Relaxed structures from a DFT study of Al at the coincidence interface of Cu(001) with TiN(001)

They can include metastable forms and reference structures, such as a clean host or a free molecule. Learned potentials proposed many of the starting structures, and made any amorphous part.

A periodic cell (AlCu104N36Ti36), relaxed in r2SCAN with the first 31 atoms held:
177
Lattice="-7.5849 5.0566 0 -5.0566 -7.5849 0 3.7924 -2.5283 23.6599" pbc="T T T"
Ti -2.956 -7.203 19.231
Ti -5.434 -5.484 19.231
N -3.381 -5.057 19.236
Ti -1.305 -4.626 19.229
Ti -8.009 -3.838 19.235
Ti -3.754 -2.96 19.229
N -1.678 -2.529 19.236
Ti 0.374 -2.102 19.231
N 2.525 -1.682 19.234
Ti -2.104 -0.383 19.231
N -0.001 -0.001 19.191
Ti -4.635 1.309 19.235
N -2.529 1.681 19.234
N -0.866 -6.723 19.313
N 0.861 -4.191 19.315
N -5.921 -3.395 19.315
Ti -6.322 -1.265 19.269
N -4.193 -0.863 19.313
Cu -1.182 -6.408 21.412
Cu 1.172 -3.877 21.412
Cu -6.232 -3.709 21.412
Cu -3.877 -1.178 21.412
Cu -6.346 -6.317 21.674
Cu -3.788 -6.297 21.678
Cu -1.272 -1.289 21.678
Cu 1.286 -1.269 21.674
Cu -1.25 -8.886 21.751
Cu -3.756 -3.778 21.751
Cu -1.303 -3.808 21.751
Cu -3.809 1.3 21.751
Cu -6.322 -1.265 21.855
Cu -5.062 -6.32 1.543
Cu -10.112 -3.791 1.536
Cu -7.586 -3.782 1.535
Cu -5.054 -1.246 1.55
Cu -5.048 1.265 1.536
Cu -2.523 1.274 1.536
Cu -7.572 3.803 1.542
Cu -5.046 -3.797 1.56
Cu -2.525 -3.788 1.554
Cu -10.098 -1.25 1.56
Cu -7.58 -1.27 1.552
Cu -2.537 -1.267 1.56
Cu -7.588 1.279 1.56
Cu -3.788 -5.055 3.345
Cu -8.842 -5.047 3.321
Cu -6.324 -5.049 3.323
Cu -11.366 -2.517 3.332
Cu -8.85 -2.531 3.34
Cu -6.316 -2.522 3.334
Cu -3.79 -2.518 3.347
Cu -1.258 -2.513 3.341
Cu -8.838 0.006 3.347
Cu -6.312 0.011 3.337
Cu -3.778 0.02 3.34
Cu -1.263 0.006 3.331
Cu -6.306 2.538 3.322
Cu -5.069 -6.31 5.107
Cu -10.105 -3.807 5.132
Cu -7.582 -3.805 5.123
Cu -5.07 -3.797 5.113
Cu -2.519 -3.78 5.113
Cu -10.117 -1.266 5.134
Cu -7.576 -1.261 5.116
Cu 0.026 -1.255 5.105
Cu -5.042 -1.243 5.111
Cu -2.508 -1.238 5.136
Cu -7.555 1.292 5.112
Cu -5.039 1.302 5.118
Cu -2.521 1.3 5.133
Cu -3.813 -7.636 6.895
Cu -3.849 -5.068 6.886
Cu -8.84 -2.558 6.867
Cu -6.298 -2.53 6.875
Cu -3.787 -2.537 6.865
Cu -1.184 -2.489 6.892
Cu -8.829 0.04 6.861
Cu -6.301 0.045 6.875
Cu -3.789 0.061 6.878
Cu -1.228 0.074 6.9
Cu -8.842 -5.045 7.022
Cu -6.348 -5.048 6.994
Cu -6.27 2.54 6.995
Cu -2.538 -6.41 8.476
Cu -2.499 -1.147 8.484
Cu -2.516 -3.781 8.55
Cu -5.05 -1.349 8.618
Cu -7.554 -1.143 8.586
Cu -7.575 -3.652 8.659
Cu -5.037 1.164 8.714
Cu -5.087 -6.327 8.769
Cu -5.021 -3.838 8.807
Cu 0.066 -1.233 8.77
Cu -7.595 1.338 8.815
Cu -10.011 -4.005 9.201
Cu -2.598 1.501 9.176
Cu -3.372 -5.161 10.268
Cu -1.677 -2.397 10.271
Cu -6.33 -2.469 10.426
Cu -8.875 -1.96 10.362
Cu -3.725 -0.508 10.389
Cu -6.298 -0.028 10.423
Cu -1.247 -0.057 10.543
Cu -3.763 -7.502 10.577
Cu 0.652 -2.365 10.948
Cu -5.717 -5.203 10.959
Cu -1.082 -4.622 10.984
Al -8.036 -4.105 11.041
Cu -3.965 -2.929 10.979
Cu -4.601 1.629 11.076
N -2.977 -7.173 12.977
N -5.485 -5.478 12.985
Ti -3.374 -5.109 12.952
N -1.257 -4.649 12.981
Ti -10.172 -4.142 13.013
N -8.021 -3.813 12.989
Ti -5.889 -3.34 13.019
N -3.806 -2.952 12.981
Ti -1.693 -2.491 12.957
N 0.429 -2.123 12.979
Ti -8.379 -1.664 12.956
N -6.322 -1.266 13.022
Ti -4.27 -0.855 12.981
N -2.097 -0.431 12.975
Ti -0.006 -0.006 12.993
Ti -6.728 0.807 13.022
N -4.633 1.248 13.024
Ti -2.507 1.57 13.006
N -3.373 -5.061 15.017
Ti -8.016 -3.798 15.038
N -1.691 -2.536 15.018
N -8.43 -1.689 15.045
N -0.004 -0.006 15.027
N -2.529 1.677 15.042
N -5.065 3.368 15.042
Ti -2.94 -7.155 15.083
Ti -5.481 -5.476 15.068
Ti -1.275 -4.642 15.067
N -5.903 -3.377 15.061
Ti -3.786 -2.958 15.069
Ti 0.412 -2.117 15.072
Ti -6.329 -1.273 15.119
N -4.22 -0.852 15.052
Ti -2.12 -0.438 15.088
N -6.746 0.838 15.062
Ti -4.631 1.265 15.073
Ti -2.532 -9.265 17.157
N -2.949 -7.166 17.192
Ti -0.839 -6.744 17.19
N -5.476 -5.478 17.184
Ti -3.368 -5.068 17.157
N -1.265 -4.637 17.188
Ti 0.84 -4.223 17.185
N -8.006 -3.795 17.193
Ti -5.904 -3.367 17.183
N -3.796 -2.954 17.189
Ti -1.694 -2.523 17.157
N 0.415 -2.112 17.186
N -6.324 -1.267 17.236
Ti -4.223 -0.849 17.19
N -2.113 -0.423 17.194
Ti -0.003 -0.002 17.156
N -4.641 1.262 17.198
Ti -2.526 1.677 17.16
Cu -5.056 -7.583 23.418
Cu -2.511 -7.558 23.393
Cu 0.003 -7.607 23.43
Cu -2.505 -5.083 23.436
Cu -0.025 -5.058 23.431
Cu -7.549 -5.031 23.43
Cu -5.079 -5.039 23.395
Cu -5.029 -2.522 23.431
Cu -2.55 -2.497 23.435
Cu 0.024 -2.541 23.393
Cu 2.495 -2.549 23.431
Cu -5.06 0.026 23.431
Cu -2.543 -0.023 23.393

A periodic cell (AlCu104N36Ti36), relaxed in r2SCAN with the first 31 atoms held:
177
Lattice="-7.5849 5.0566 0 -5.0566 -7.5849 0 3.7924 -2.5283 23.6599" pbc="T T T"
Ti -2.956 -7.203 19.231
Ti -5.434 -5.484 19.231
N -3.381 -5.057 19.236
Ti -1.305 -4.626 19.229
Ti -8.009 -3.838 19.235
Ti -3.754 -2.96 19.229
N -1.678 -2.529 19.236
Ti 0.374 -2.102 19.231
N 2.525 -1.682 19.234
Ti -2.104 -0.383 19.231
N -0.001 -0.001 19.191
Ti -4.635 1.309 19.235
N -2.529 1.681 19.234
N -0.866 -6.723 19.313
N 0.861 -4.191 19.315
N -5.921 -3.395 19.315
Ti -6.322 -1.265 19.269
N -4.193 -0.863 19.313
Cu -1.182 -6.408 21.412
Cu 1.172 -3.877 21.412
Cu -6.232 -3.709 21.412
Cu -3.877 -1.178 21.412
Cu -6.346 -6.317 21.674
Cu -3.788 -6.297 21.678
Cu -1.272 -1.289 21.678
Cu 1.286 -1.269 21.674
Cu -1.25 -8.886 21.751
Cu -3.756 -3.778 21.751
Cu -1.303 -3.808 21.751
Cu -3.809 1.3 21.751
Cu -6.322 -1.265 21.855
Cu -5.066 -6.328 1.544
Cu -10.115 -3.799 1.536
Cu -7.59 -3.79 1.534
Cu -5.05 1.257 1.536
Cu -2.526 1.268 1.536
Cu -7.576 3.796 1.546
Cu -5.047 -3.803 1.56
Cu -2.528 -3.794 1.554
Cu -10.1 -1.258 1.561
Cu -7.584 -1.278 1.551
Cu -5.057 -1.254 1.553
Cu -2.539 -1.275 1.56
Cu -7.592 1.271 1.561
Cu -6.328 -5.058 3.322
Cu -3.791 -5.064 3.343
Cu -11.37 -2.529 3.333
Cu -8.855 -2.543 3.34
Cu -6.32 -2.534 3.333
Cu -1.263 -2.526 3.345
Cu -8.844 -0.005 3.35
Cu -6.319 0 3.336
Cu -3.782 0.008 3.342
Cu -1.27 -0.004 3.333
Cu -6.311 2.525 3.322
Cu -3.79 2.526 3.323
Cu -3.793 -2.526 3.351
Cu -5.075 -6.317 5.101
Cu -10.106 -3.824 5.133
Cu -7.588 -3.818 5.121
Cu -5.076 -3.805 5.114
Cu -2.525 -3.796 5.121
Cu -10.122 -1.283 5.136
Cu -7.583 -1.279 5.112
Cu -5.058 -1.257 5.112
Cu -2.512 -1.25 5.142
Cu 0.022 -1.271 5.103
Cu -7.56 1.272 5.119
Cu -5.047 1.283 5.117
Cu -2.528 1.292 5.134
Cu -3.815 -7.646 6.89
Cu -3.861 -5.086 6.888
Cu -8.838 -2.586 6.879
Cu -6.32 -2.552 6.889
Cu -3.805 -2.545 6.865
Cu -1.189 -2.508 6.896
Cu -8.834 0.004 6.866
Cu -6.317 0.015 6.891
Cu -3.801 0.046 6.868
Cu -1.236 0.076 6.902
Cu -6.357 -5.048 6.994
Cu -6.259 2.514 6.998
Cu -3.781 2.521 7.033
Cu -2.55 -6.443 8.496
Cu -2.527 -3.802 8.519
Cu -2.52 -1.146 8.488
Cu -5.063 -1.363 8.621
Cu -7.578 -1.181 8.617
Cu -7.588 -3.685 8.715
Cu -5.029 1.132 8.717
Cu -5.11 -6.32 8.781
Cu -5.032 -3.842 8.82
Al 0.073 -1.245 8.784
Cu -7.595 1.301 8.833
Cu -2.613 1.501 9.241
Cu -10.006 -4.047 9.256
Cu -3.356 -5.141 10.266
Cu -1.707 -2.449 10.261
Cu -6.341 -2.492 10.431
Cu -8.884 -2.014 10.391
Cu -3.744 -0.521 10.394
Cu -6.294 -0.065 10.439
Cu -3.768 -7.485 10.605
Cu -1.276 -0.097 10.596
Cu -5.685 -5.243 10.969
Cu -1.067 -4.656 10.997
Cu -3.987 -2.932 10.996
Cu 0.623 -2.327 10.985
Cu -8.016 -4.161 11.06
Cu -4.631 1.617 11.065
Ti -3.366 -5.097 12.95
Ti -1.694 -2.485 12.945
N -2.968 -7.171 12.963
N -5.489 -5.468 12.988
N -1.255 -4.643 12.985
Ti -10.124 -4.137 13
N -8.018 -3.794 13.016
Ti -5.916 -3.346 13.02
N -3.805 -2.944 12.986
N 0.43 -2.118 12.992
Ti -8.377 -1.681 12.981
N -6.322 -1.266 13.022
Ti -4.268 -0.848 12.983
N -2.091 -0.416 12.967
Ti -0.002 0.001 13.002
Ti -6.727 0.813 13.024
N -4.627 1.262 13.02
Ti -2.518 1.608 13.003
N -3.371 -5.058 15.014
N -1.689 -2.53 15.015
N -8.428 -1.683 15.05
N -0.002 -0.001 15.028
N -2.527 1.681 15.035
N -5.06 3.374 15.035
Ti -2.942 -7.152 15.082
Ti -5.476 -5.469 15.068
Ti -1.275 -4.631 15.065
Ti -8.012 -3.801 15.072
N -5.901 -3.373 15.061
Ti -3.786 -2.955 15.065
Ti 0.417 -2.116 15.069
Ti -6.323 -1.266 15.12
N -4.217 -0.847 15.05
Ti -2.118 -0.434 15.083
N -6.744 0.841 15.062
Ti -4.633 1.272 15.074
Ti -2.535 -9.263 17.159
N -2.948 -7.164 17.191
Ti -0.838 -6.741 17.188
N -5.475 -5.477 17.185
Ti -3.366 -5.066 17.159
N -1.265 -4.634 17.188
Ti 0.841 -4.221 17.184
N -8.005 -3.792 17.198
Ti -5.9 -3.364 17.185
N -3.795 -2.952 17.188
Ti -1.694 -2.52 17.16
N 0.416 -2.11 17.185
N -6.322 -1.265 17.237
Ti -4.221 -0.847 17.187
N -2.111 -0.422 17.192
Ti -0.001 -0.001 17.154
N -4.64 1.263 17.199
Ti -2.525 1.675 17.158
Cu -2.512 -7.561 23.393
Cu 0.003 -7.612 23.43
Cu -2.506 -5.087 23.435
Cu -0.027 -5.061 23.431
Cu -7.552 -5.035 23.432
Cu -5.081 -5.042 23.394
Cu 2.493 -2.553 23.431
Cu -5.032 -2.526 23.431
Cu -2.551 -2.5 23.436
Cu 0.023 -2.545 23.394
Cu -5.06 0.023 23.431
Cu -2.546 -0.026 23.395
Cu -0.001 -0.001 23.417

A periodic cell (AlCu104N36Ti36), relaxed in r2SCAN with the first 31 atoms held:
177
Lattice="-7.5849 5.0566 0 -5.0566 -7.5849 0 3.7924 -2.5283 23.6599" pbc="T T T"
Ti -2.956 -7.203 19.231
Ti -5.434 -5.484 19.231
N -3.381 -5.057 19.236
Ti -1.305 -4.626 19.229
Ti -8.009 -3.838 19.235
Ti -3.754 -2.96 19.229
N -1.678 -2.529 19.236
Ti 0.374 -2.102 19.231
N 2.525 -1.682 19.234
Ti -2.104 -0.383 19.231
N -0.001 -0.001 19.191
Ti -4.635 1.309 19.235
N -2.529 1.681 19.234
N -0.866 -6.723 19.313
N 0.861 -4.191 19.315
N -5.921 -3.395 19.315
Ti -6.322 -1.265 19.269
N -4.193 -0.863 19.313
Cu -1.182 -6.408 21.412
Cu 1.172 -3.877 21.412
Cu -6.232 -3.709 21.412
Cu -3.877 -1.178 21.412
Cu -6.346 -6.317 21.674
Cu -3.788 -6.297 21.678
Cu -1.272 -1.289 21.678
Cu 1.286 -1.269 21.674
Cu -1.25 -8.886 21.751
Cu -3.756 -3.778 21.751
Cu -1.303 -3.808 21.751
Cu -3.809 1.3 21.751
Cu -6.322 -1.265 21.855
Cu -5.064 -6.329 1.544
Cu -10.113 -3.8 1.537
Cu -7.589 -3.79 1.535
Cu -5.051 1.256 1.535
Cu -2.526 1.265 1.536
Cu -7.575 3.793 1.543
Cu -5.047 -3.804 1.559
Cu -2.527 -3.796 1.555
Cu -10.1 -1.26 1.561
Cu -7.583 -1.279 1.55
Cu -5.056 -1.256 1.552
Cu -2.54 -1.275 1.56
Cu -7.59 1.269 1.562
Cu -6.327 -5.06 3.319
Cu -3.789 -5.066 3.343
Cu -11.37 -2.532 3.331
Cu -8.851 -2.542 3.342
Cu -6.32 -2.535 3.335
Cu -1.261 -2.528 3.343
Cu -6.318 -0.002 3.337
Cu -3.784 0.007 3.341
Cu -1.267 -0.008 3.331
Cu -6.31 2.523 3.323
Cu -3.79 2.523 3.323
Cu -3.793 -2.53 3.35
Cu -8.842 -0.007 3.35
Cu -5.072 -6.321 5.098
Cu -10.106 -3.824 5.128
Cu -7.587 -3.822 5.12
Cu -5.077 -3.811 5.113
Cu -2.524 -3.798 5.123
Cu -10.122 -1.286 5.133
Cu -7.579 -1.278 5.119
Cu -5.057 -1.261 5.114
Cu -2.511 -1.255 5.133
Cu 0.022 -1.274 5.106
Cu -7.559 1.271 5.12
Cu -5.048 1.282 5.121
Cu -2.522 1.286 5.128
Cu -3.819 -7.65 6.885
Cu -3.862 -5.092 6.888
Cu -8.841 -2.589 6.875
Cu -6.317 -2.562 6.894
Cu -3.806 -2.548 6.86
Cu -1.192 -2.499 6.898
Cu -8.84 0.002 6.873
Cu -6.306 0.011 6.903
Cu -3.788 0.039 6.861
Cu -1.228 0.068 6.893
Cu -6.359 -5.06 6.994
Cu -6.256 2.528 7.002
Cu -3.781 2.515 7.019
Cu -2.553 -6.455 8.491
Cu -2.55 -3.789 8.533
Cu -2.504 -1.139 8.48
Cu -5.038 -1.386 8.638
Cu -7.568 -1.198 8.622
Cu -7.611 -3.698 8.71
Cu -4.999 1.12 8.718
Cu -5.094 -6.337 8.774
Cu -5.046 -3.865 8.815
Cu 0.066 -1.23 8.774
Al -7.583 1.32 8.839
Cu -10.034 -4.053 9.236
Cu -2.587 1.49 9.214
Cu -3.358 -5.161 10.269
Cu -1.707 -2.416 10.265
Cu -6.345 -2.529 10.424
Cu -8.896 -2.018 10.392
Cu -3.707 -0.52 10.399
Cu -6.278 -0.095 10.45
Cu -3.772 -7.501 10.585
Cu -1.246 -0.081 10.569
Cu -5.692 -5.233 10.961
Cu -1.066 -4.642 10.998
Cu -3.981 -2.939 10.986
Cu 0.622 -2.342 10.981
Cu -8.032 -4.17 11.057
Cu -4.632 1.606 11.068
Ti -1.696 -2.485 12.949
Ti -5.059 -7.582 12.997
N -2.966 -7.17 12.969
N -5.49 -5.47 12.984
Ti -3.368 -5.098 12.954
N -1.256 -4.641 12.987
Ti -10.124 -4.137 13.002
N -8.018 -3.792 13.015
Ti -5.916 -3.345 13.018
N -3.804 -2.946 12.983
N 0.431 -2.118 12.988
Ti -8.379 -1.68 12.982
N -6.322 -1.265 13.017
Ti -4.267 -0.848 12.98
N -2.093 -0.416 12.978
Ti -6.727 0.815 13.027
N -4.626 1.263 13.023
Ti -2.515 1.605 13.003
N -3.372 -5.057 15.015
N -10.117 -4.21 15.035
N -1.69 -2.529 15.016
N -4.218 -0.847 15.05
N -0.002 0 15.026
N -2.527 1.681 15.035
Ti -2.941 -7.152 15.082
Ti -5.477 -5.471 15.068
Ti -1.275 -4.631 15.067
Ti -8.012 -3.8 15.072
N -5.901 -3.372 15.06
Ti -3.787 -2.954 15.065
Ti 0.416 -2.113 15.067
N -8.427 -1.683 15.05
Ti -6.322 -1.266 15.118
Ti -2.119 -0.433 15.085
N -6.744 0.842 15.063
Ti -4.631 1.271 15.073
Ti -2.534 -9.263 17.159
N -2.948 -7.164 17.193
Ti -0.838 -6.739 17.187
N -5.475 -5.476 17.186
Ti -3.366 -5.065 17.158
N -1.265 -4.634 17.188
Ti 0.841 -4.222 17.184
N -8.005 -3.792 17.198
Ti -5.901 -3.364 17.185
N -3.795 -2.951 17.189
Ti -1.694 -2.52 17.16
N 0.416 -2.109 17.185
N -6.322 -1.265 17.237
Ti -4.221 -0.847 17.188
N -2.111 -0.422 17.194
Ti -0.001 -0.001 17.154
N -4.64 1.263 17.199
Ti -2.525 1.676 17.159
Cu -2.512 -7.562 23.393
Cu 0.004 -7.613 23.43
Cu -2.506 -5.088 23.435
Cu -0.026 -5.062 23.431
Cu -7.551 -5.036 23.431
Cu -5.081 -5.043 23.393
Cu 2.494 -2.553 23.431
Cu -5.032 -2.526 23.432
Cu -2.551 -2.501 23.435
Cu 0.023 -2.545 23.394
Cu -5.06 0.022 23.431
Cu -2.545 -0.027 23.395
Cu 0 -0.001 23.418

A periodic cell (AlCu104N36Ti36), relaxed in r2SCAN with the first 31 atoms held:
177
Lattice="-7.5849 5.0566 0 -5.0566 -7.5849 0 3.7924 -2.5283 23.6599" pbc="T T T"
Ti -2.956 -7.203 19.231
Ti -5.434 -5.484 19.231
N -3.381 -5.057 19.236
Ti -1.305 -4.626 19.229
Ti -8.009 -3.838 19.235
Ti -3.754 -2.96 19.229
N -1.678 -2.529 19.236
Ti 0.374 -2.102 19.231
N 2.525 -1.682 19.234
Ti -2.104 -0.383 19.231
N -0.001 -0.001 19.191
Ti -4.635 1.309 19.235
N -2.529 1.681 19.234
N -0.866 -6.723 19.313
N 0.861 -4.191 19.315
N -5.921 -3.395 19.315
Ti -6.322 -1.265 19.269
N -4.193 -0.863 19.313
Cu -1.182 -6.408 21.412
Cu 1.172 -3.877 21.412
Cu -6.232 -3.709 21.412
Cu -3.877 -1.178 21.412
Cu -6.346 -6.317 21.674
Cu -3.788 -6.297 21.678
Cu -1.272 -1.289 21.678
Cu 1.286 -1.269 21.674
Cu -1.25 -8.886 21.751
Cu -3.756 -3.778 21.751
Cu -1.303 -3.808 21.751
Cu -3.809 1.3 21.751
Cu -6.322 -1.265 21.855
Cu -5.063 -6.329 1.543
Cu -10.112 -3.799 1.538
Cu -7.587 -3.79 1.537
Cu -5.049 1.257 1.539
Cu -2.523 1.266 1.538
Cu -7.573 3.795 1.544
Cu -5.047 -3.804 1.56
Cu -2.526 -3.794 1.556
Cu -10.097 -1.259 1.561
Cu -7.581 -1.279 1.551
Cu -5.054 -1.255 1.553
Cu -2.537 -1.276 1.561
Cu -7.588 1.271 1.561
Cu -6.324 -5.061 3.324
Cu -3.787 -5.066 3.342
Cu -11.365 -2.529 3.332
Cu -8.849 -2.542 3.343
Cu -6.317 -2.534 3.337
Cu -1.258 -2.526 3.345
Cu -8.838 -0.004 3.349
Cu -6.315 -0.002 3.337
Cu -3.779 0.006 3.341
Cu -1.263 -0.007 3.333
Cu -6.308 2.526 3.326
Cu -3.787 2.524 3.325
Cu -3.792 -2.53 3.351
Cu -5.064 -6.324 5.104
Cu -10.104 -3.821 5.133
Cu -7.585 -3.821 5.122
Cu -5.073 -3.814 5.115
Cu -2.523 -3.797 5.118
Cu -10.116 -1.281 5.135
Cu -7.577 -1.276 5.118
Cu -5.05 -1.261 5.117
Cu -2.508 -1.255 5.135
Cu 0.029 -1.27 5.109
Cu -7.556 1.273 5.119
Cu -5.043 1.281 5.12
Cu -2.52 1.285 5.135
Cu -3.801 -7.649 6.902
Cu -3.854 -5.089 6.891
Cu -8.834 -2.575 6.878
Cu -6.313 -2.563 6.887
Cu -3.798 -2.554 6.864
Cu -1.192 -2.507 6.891
Cu -8.833 0.018 6.87
Cu -6.31 0.012 6.897
Cu -3.782 0.04 6.88
Cu -1.217 0.057 6.895
Cu -8.838 -5.057 7.024
Cu -6.352 -5.067 6.997
Cu -6.276 2.525 7.002
Cu -2.534 -6.423 8.495
Cu -2.535 -3.789 8.544
Cu -2.49 -1.155 8.483
Cu -5.041 -1.394 8.638
Cu -7.562 -1.178 8.618
Cu -7.589 -3.683 8.707
Al -5.039 1.157 8.739
Cu -5.083 -6.352 8.774
Cu -5.039 -3.875 8.818
Cu 0.065 -1.253 8.772
Cu -7.62 1.307 8.831
Cu -10.022 -3.979 9.181
Cu -2.574 1.501 9.229
Cu -3.367 -5.159 10.274
Cu -1.687 -2.421 10.271
Cu -6.341 -2.529 10.428
Cu -8.878 -2.003 10.391
Cu -3.697 -0.521 10.397
Cu -6.299 -0.095 10.46
Cu -3.758 -7.502 10.592
Cu -1.228 -0.088 10.56
Cu -5.698 -5.234 10.959
Cu -1.081 -4.643 10.995
Cu -3.977 -2.931 10.984
Cu 0.651 -2.36 10.953
Cu -8.04 -4.166 11.056
Cu -4.63 1.592 11.086
N -2.969 -7.171 12.969
N -5.493 -5.469 12.982
Ti -3.37 -5.095 12.952
N -1.259 -4.64 12.985
Ti -10.129 -4.136 13.005
N -8.02 -3.792 13.015
Ti -5.918 -3.346 13.018
N -3.806 -2.944 12.983
Ti -1.695 -2.483 12.95
N 0.43 -2.118 12.983
Ti -8.377 -1.68 12.978
N -6.323 -1.262 13.017
Ti -4.269 -0.848 12.981
N -2.096 -0.416 12.98
Ti -0.004 -0.002 12.994
Ti -6.734 0.824 13.026
N -4.628 1.265 13.035
Ti -2.514 1.607 13.003
N -3.372 -5.057 15.015
N -1.691 -2.529 15.016
N -8.429 -1.682 15.049
N -0.003 -0.001 15.026
N -2.528 1.682 15.037
N -5.062 3.376 15.037
Ti -2.942 -7.15 15.082
Ti -5.476 -5.472 15.067
Ti -1.277 -4.632 15.065
Ti -8.014 -3.799 15.072
N -5.902 -3.372 15.059
Ti -3.788 -2.954 15.065
Ti 0.415 -2.112 15.068
Ti -6.324 -1.264 15.118
N -4.219 -0.847 15.051
Ti -2.12 -0.432 15.085
N -6.745 0.843 15.064
Ti -4.634 1.271 15.076
Ti -2.534 -9.262 17.159
N -2.949 -7.164 17.192
Ti -0.838 -6.739 17.188
N -5.476 -5.476 17.185
Ti -3.366 -5.065 17.159
N -1.265 -4.634 17.187
Ti 0.839 -4.221 17.185
N -8.005 -3.792 17.198
Ti -5.901 -3.364 17.185
N -3.796 -2.951 17.188
Ti -1.694 -2.52 17.159
N 0.415 -2.109 17.186
N -6.323 -1.265 17.236
Ti -4.222 -0.847 17.189
N -2.112 -0.422 17.194
Ti -0.002 -0.001 17.154
N -4.64 1.264 17.199
Ti -2.525 1.676 17.159
Cu -2.512 -7.562 23.393
Cu 0.005 -7.612 23.431
Cu -2.505 -5.088 23.435
Cu -0.025 -5.062 23.431
Cu -7.55 -5.035 23.431
Cu -5.079 -5.044 23.394
Cu 2.494 -2.553 23.431
Cu -5.03 -2.526 23.431
Cu -2.549 -2.501 23.437
Cu 0.024 -2.545 23.395
Cu -5.058 0.022 23.431
Cu -2.544 -0.026 23.395
Cu 0 -0.002 23.419
